Tetragonal AuAlO2 from first principles

This crystal was derived from AgAlO2 (I-42d; itself a constructed crystal) by replacing Ag by Au.

Method
We optimised the atoms and lattice with plane-wave r2SCAN in VASP, keeping the symmetry. For comparison we relaxed it with PBEsol (Quantum ESPRESSO), the machine-learned potential MACE-MPA-0 and rev-vdW-DF2 (VASP).

Computing times, on virtual CPUs of a shared Intel Xeon server
Method | k-points | One run
r2SCAN (VASP) | 11×11×11 | not given
r2SCAN (GPAW) | 11×11×11 | 6.1 min on 8 CPUs
PBEsol (Quantum ESPRESSO) | 11×11×11 | not given
rev-vdW-DF2 (VASP) | 11×11×11 | not given
r2SCAN+rVV10 (VASP) | 11×11×11 | not given
MACE-MPA-0 | n/a | under 1 s on 1 CPU
One run is the wall time to compute the 8-atom cell from scratch, at fixed geometry with those k-points, plus any analysis of its bands, orbitals and charges, which differs between methods.

A machine-learned potential finds that this structure, once disturbed, distorts and gains at least 84 meV per atom. The density of states is a broadened average over interpolated bands, and can be 20% or more from the value at the Fermi level itself.

Structure
data_AuAlO2
_symmetry_space_group_name_H-M 'I-42d'
_symmetry_Int_Tables_number 122
_cell_length_a 4.979
_cell_length_b 4.979
_cell_length_c 8.312
_cell_angle_alpha 90
_cell_angle_beta 90
_cell_angle_gamma 90
loop_
_atom_site_label
_atom_site_fract_x
_atom_site_fract_y
_atom_site_fract_z
O1 0.25 0.1364 0.375
Al1 0 0 0.5
Au1 0 0 0

Properties
Property | Method and value
Formation energy (eV/atom) | r2SCAN gives −1.798, PBEsol gives −1.569, MACE-MPA-0 gives −1.676, rev-vdW-DF2 gives −1.746
Volume per atom (Å³) | r2SCAN gives 12.88, PBEsol gives 12.74, MACE-MPA-0 gives 13.31, rev-vdW-DF2 gives 13.01
Density of states at E_F (states/eV per atom) | r2SCAN gives 0.38, PBEsol gives 0.43, rev-vdW-DF2 gives 0.45

It has no band gap in r2SCAN, and the states at the Fermi level are mainly Au d and O p.

Stability
At 0 K, MACE-MPA-0 finds it unstable, with imaginary vibration at the zone centre (down to 116i cm⁻¹).